Relaxed crystal structures

Mg4HgO5 (P63/mmc), relaxed in r2SCAN+rVV10:
{"group": "P6_3/mmc", "cell": {"a": 3.001, "c": 27.414}, "sites": [["Mg", "4f", "1/3", "2/3", 0.1106], ["Mg", "4f", "1/3", "2/3", 0.2037], ["Hg", "2a", 0, 0, 0], ["O", "2b", 0, 0, 0.25], ["O", "4e", 0, 0, 0.072], ["O", "4f", "1/3", "2/3", 0.6575]]}

Mg4HgO5 (R-3m), relaxed in r2SCAN+rVV10:
{"group": "R-3m", "cell": {"a": 3.038, "c": 39.858}, "sites": [["Hg", "3a", 0, 0, 0], ["O", "6c", 0, 0, 0.0495], ["Mg", "6c", 0, 0, 0.4093], ["O", "6c", 0, 0, 0.2269], ["Mg", "6c", 0, 0, 0.1365], ["O", "3b", 0, 0, 0.5]]}

MgO (P63/mmc), relaxed in r2SCAN+rVV10:
{"group": "P6_3/mmc", "cell": {"a": 2.953, "c": 19.634}, "sites": [["O", "2a", 0, 0, 0], ["Mg", "4f", "1/3", "2/3", 0.0618], ["O", "4f", "2/3", "1/3", 0.1236], ["Mg", "4e", 0, 0, 0.1852], ["O", "2c", "1/3", "2/3", 0.25]]}

MgO (P63/mmc), relaxed in r2SCAN+rVV10:
{"group": "P6_3/mmc", "cell": {"a": 2.928, "c": 20.11}, "sites": [["O", "2a", 0, 0, 0], ["Mg", "4f", "1/3", "2/3", 0.0604], ["O", "4f", "2/3", "1/3", 0.1237], ["Mg", "4f", "1/3", "2/3", 0.1868], ["O", "2b", 0, 0, 0.25]]}

Mg4HgO5 (R-3m), relaxed in r2SCAN+rVV10:
{"group": "R-3m", "cell": {"a": 3.038, "c": 79.718}, "sites": [["Mg", "3a", 0, 0, 0], ["O", "6c", 0, 0, 0.3199], ["Hg", "6c", 0, 0, 0.2952], ["O", "6c", 0, 0, 0.2704], ["Mg", "6c", 0, 0, 0.4094], ["O", "6c", 0, 0, 0.0913], ["Mg", "6c", 0, 0, 0.227], ["O", "6c", 0, 0, 0.4548], ["Mg", "6c", 0, 0, 0.1365], ["O", "6c", 0, 0, 0.1817], ["Mg", "3b", 0, 0, 0.5]]}

Mg4HgO5 (P21/m), relaxed in r2SCAN+rVV10:
{"group": "P2_1/m", "cell": {"a": 4.187, "b": 4.203, "c": 49.053, "beta": 89.39}, "sites": [["Mg", "2e", -0.0027, 0.25, 0.0214], ["O", "2e", 0.4973, 0.25, 0.0214], ["O", "2e", -0.0081, 0.25, 0.0642], ["Mg", "2e", 0.4919, 0.25, 0.0642], ["Mg", "2e", -0.0134, 0.25, 0.1069], ["O", "2e", 0.4866, 0.25, 0.1069], ["O", "2e", -0.0188, 0.25, 0.1497], ["Mg", "2e", 0.4812, 0.25, 0.1497], ["Mg", "2e", -0.0241, 0.25, 0.1925], ["O", "2e", 0.4759, 0.25, 0.1925], ["O", "2e", -0.0292, 0.25, 0.2353], ["Mg", "2e", 0.4708, 0.25, 0.2351], ["Mg", "2e", -0.0333, 0.25, 0.2778], ["O", "2e", 0.4664, 0.25, 0.2779], ["O", "2e", -0.0381, 0.25, 0.3221], ["Mg", "2e", 0.4651, 0.25, 0.3191], ["O", "2e", 1.0027, 0.25, 0.9786], ["Mg", "2e", 0.5027, 0.25, 0.9786], ["Mg", "2e", 1.0081, 0.25, 0.9358], ["O", "2e", 0.5081, 0.25, 0.9358], ["O", "2e", 1.0135, 0.25, 0.8931], ["Mg", "2e", 0.5135, 0.25, 0.8931], ["Mg", "2e", 1.0189, 0.25, 0.8503], ["O", "2e", 0.5189, 0.25, 0.8503], ["O", "2e", 1.0243, 0.25, 0.8075], ["Mg", "2e", 0.5243, 0.25, 0.8075], ["Mg", "2e", 1.03, 0.25, 0.7646], ["O", "2e", 0.53, 0.25, 0.7647], ["O", "2e", 1.0365, 0.25, 0.7218], ["Mg", "2e", 0.5365, 0.25, 0.7217], ["Mg", "2e", 1.0483, 0.25, 0.6758], ["O", "2e", 0.5454, 0.25, 0.6796], ["Hg", "2e", 0.1069, 0.25, 0.3701], ["O", "2e", 0.447, 0.25, 0.4027], ["Hg", "2e", 0.2341, 0.25, 0.4406], ["O", "2e", 1.0347, 0.25, 0.4785], ["Hg", "2e", 0.2696, 0.25, 0.5154], ["O", "2e", 0.4605, 0.25, 0.5535], ["Hg", "2e", 0.25, 0.25, 0.592], ["O", "2e", 1.0784, 0.25, 0.6321]]}

Mg4HgO5 (I4/m), relaxed in r2SCAN+rVV10:
{"group": "I4/m", "cell": {"a": 6.959, "c": 4.301}, "sites": [["Hg", "2a", 0, 0, 0], ["Mg", "8h", 0.1934, 0.3919, 0], ["O", "2b", 0, 0, 0.5], ["O", "8h", 0.3254, 0.1192, 0]]}

Mg4HgO5 (P63/mmc), relaxed in r2SCAN+rVV10:
{"group": "P6_3/mmc", "cell": {"a": 3.038, "c": 26.573}, "sites": [["O", "2a", 0, 0, 0], ["Mg", "4f", "1/3", "2/3", 0.0452], ["O", "4f", "2/3", "1/3", 0.0904], ["Mg", "4e", 0, 0, 0.136], ["O", "4f", "1/3", "2/3", 0.1757], ["Hg", "2c", "1/3", "2/3", 0.25]]}

Mg4HgO5 (C2/m), relaxed in r2SCAN+rVV10:
{"group": "C2/m", "cell": {"a": 5.262, "b": 3.036, "c": 13.273, "beta": 94.36}, "sites": [["Hg", "2a", 0, 0, 0], ["O", "4i", 0.1012, 0, 0.1467], ["Mg", "4i", 0.449, 0, 0.2269], ["O", "4i", 0.7985, 0, 0.3186], ["Mg", "4i", 0.1493, 0, 0.4092], ["O", "2d", 0.5, 0, 0.5]]}
